Relaxed crystal structures

La2ZnNiS5 (I4/mmm), relaxed in r2SCAN+rVV10:
{"group": "I4/mmm", "cell": {"a": 6.555, "c": 16.524}, "sites": [["La", "4c", 0, 0.5, 0], ["La", "4d", 0, 0.5, 0.25], ["Zn", "4e", 0, 0, 0.1439], ["Ni", "4e", 0, 0, 0.3566], ["S", "2a", 0, 0, 0], ["S", "2b", 0, 0, 0.5], ["S", "16m", 0.2407, 0.2407, 0.361]]}

La2ZnNiS5 (Cmc21), relaxed in r2SCAN+rVV10:
{"group": "Cmc2_1", "cell": {"a": 3.92, "b": 16.58, "c": 11.358}, "sites": [["La", "4a", 0, 0.1159, 0.32], ["La", "4a", 0, 0.8657, 0.2099], ["Zn", "4a", 0, 0.5579, 0.056], ["Ni", "4a", 0, 0.2058, -0.0053], ["S", "4a", 0, 0.6917, 0.1455], ["S", "4a", 0, 0.7126, 0.8594], ["S", "4a", 0, 0.0536, -0.0444], ["S", "4a", 0, 0.3506, 0.0104], ["S", "4a", 0, 0.4965, 0.2355]]}

La2ZnNiS5 (Pnma), relaxed in r2SCAN+rVV10:
{"group": "Pnma", "cell": {"a": 11.128, "b": 3.967, "c": 17.051}, "sites": [["La", "4c", 0.4538, 0.75, 0.1719], ["La", "4c", 0.8228, 0.75, 0.0591], ["Zn", "4c", 0.2293, 0.25, 0.2871], ["Ni", "4c", 0.133, 0.25, 0.1263], ["S", "4c", 0.1847, 0.75, 0.2234], ["S", "4c", 0.0842, 0.75, 0.0493], ["S", "4c", 0.9336, 0.25, 0.1889], ["S", "4c", 0.3296, 0.25, 0.0848], ["S", "4c", 0.6282, 0.25, 0.0971]]}

La2ZnNiS5 (Pnma), relaxed in r2SCAN+rVV10:
{"group": "Pnma", "cell": {"a": 6.24, "b": 18.371, "c": 6.806}, "sites": [["La", "8d", 0.5001, 0.1037, 0.0336], ["Ni", "4a", 0, 0, 0], ["Zn", "4c", 0.9143, 0.25, 0.9134], ["S", "8d", 0.2491, 0.9867, 0.2496], ["S", "8d", 0.0138, 0.1398, 0.0579], ["S", "4c", 0.5358, 0.25, 0.9111]]}

La2ZnNiS5 (Pnma), relaxed in r2SCAN+rVV10:
{"group": "Pnma", "cell": {"a": 11.353, "b": 3.93, "c": 16.561}, "sites": [["La", "4c", 0.0698, 0.25, 0.1255], ["La", "4c", 0.4596, 0.25, 0.1244], ["Zn", "4c", 0.8073, 0.75, 0.1879], ["Ni", "4c", 0.7404, 0.25, 0.045], ["S", "4c", 0.8945, 0.75, 0.052], ["S", "4c", 0.6068, 0.75, 0.0437], ["S", "4c", 0.7092, 0.25, 0.1988], ["S", "4c", 0.7436, 0.25, 0.8996], ["S", "4c", 0.9894, 0.75, 0.246]]}

La2ZnNiS5 (Ima2), relaxed in r2SCAN+rVV10:
{"group": "Ima2", "cell": {"a": 18.351, "b": 6.81, "c": 6.246}, "sites": [["La", "8c", 0.1037, 0.0335, 0.5], ["Ni", "4a", 0, 0, 0.0034], ["Zn", "4b", 0.25, 0.9135, 0.9187], ["S", "8c", 0.9867, 0.2527, 0.2513], ["S", "8c", 0.1398, 0.0584, 0.018], ["S", "4b", 0.25, 0.9106, 0.5407]]}

La2ZnNiS5 (P21), relaxed in r2SCAN+rVV10:
{"group": "P2_1", "cell": {"a": 4.063, "b": 11.376, "c": 8.345, "beta": 103.95}, "sites": [["La", "2a", 0.1222, 0, 0.2306], ["La", "2a", 0.1277, 0.6187, 0.2641], ["Zn", "2a", 0.1105, 0.326, 0.4026], ["Ni", "2a", 0.4547, 0.7486, 0.8892], ["S", "2a", 0.0387, 0.3273, 0.094], ["S", "2a", 0.3011, 0.6615, 0.6289], ["S", "2a", 0.3061, 0.9723, 0.5868], ["S", "2a", 0.3444, 0.311, 0.6932], ["S", "2a", 0.4979, 0.0709, 0.987]]}

La2ZnNiS5 (P4/ncc), relaxed in r2SCAN+rVV10:
{"group": "P4/ncc", "origin": 1, "cell": {"a": 7.912, "c": 13.417}, "sites": [["La", "8f", 0.1708, 0.1708, 0.25], ["Zn", "4b", 0, 0, 0], ["Ni", "4c", 0, 0.5, 0.1183], ["S", "4c", 0, 0.5, 0.2939], ["S", "16g", 0.8998, 0.2032, 0.1086]]}

La2ZnNiS5 (Pbcm), relaxed in r2SCAN+rVV10:
{"group": "Pbcm", "cell": {"a": 6.232, "b": 13.616, "c": 18.385}, "sites": [["La", "8e", 0.4995, 0.5168, 0.1037], ["La", "8e", -0.0007, 0.2332, 0.1037], ["Ni", "4a", 0, 0, 0], ["Ni", "4c", 0.499, 0.25, 0], ["Zn", "4d", 0.91, 0.4563, 0.25], ["Zn", "4d", 0.4102, 0.2936, 0.25], ["S", "4d", 0.5305, 0.4558, 0.25], ["S", "4d", 0.0308, 0.2942, 0.25], ["S", "8e", 0.0065, 0.5289, 0.1397], ["S", "8e", 0.5075, 0.2211, 0.1397], ["S", "8e", 0.2497, 0.1252, 0.9866], ["S", "8e", 0.7497, 0.1248, 0.987]]}

La2ZnNiS5 (Pnma), relaxed in r2SCAN+rVV10:
{"group": "Pnma", "cell": {"a": 7.59, "b": 8.464, "c": 11.207}, "sites": [["La", "8d", 0.1042, 0.0047, 0.1652], ["Zn", "4c", 0.0683, 0.25, 0.4556], ["Ni", "4c", 0.3039, 0.25, 0.9144], ["S", "4c", 0.0358, 0.25, 0.9873], ["S", "4c", 0.0764, 0.25, 0.6731], ["S", "4c", 0.3843, 0.25, 0.2067], ["S", "8d", 0.2282, 0.0099, 0.4167]]}
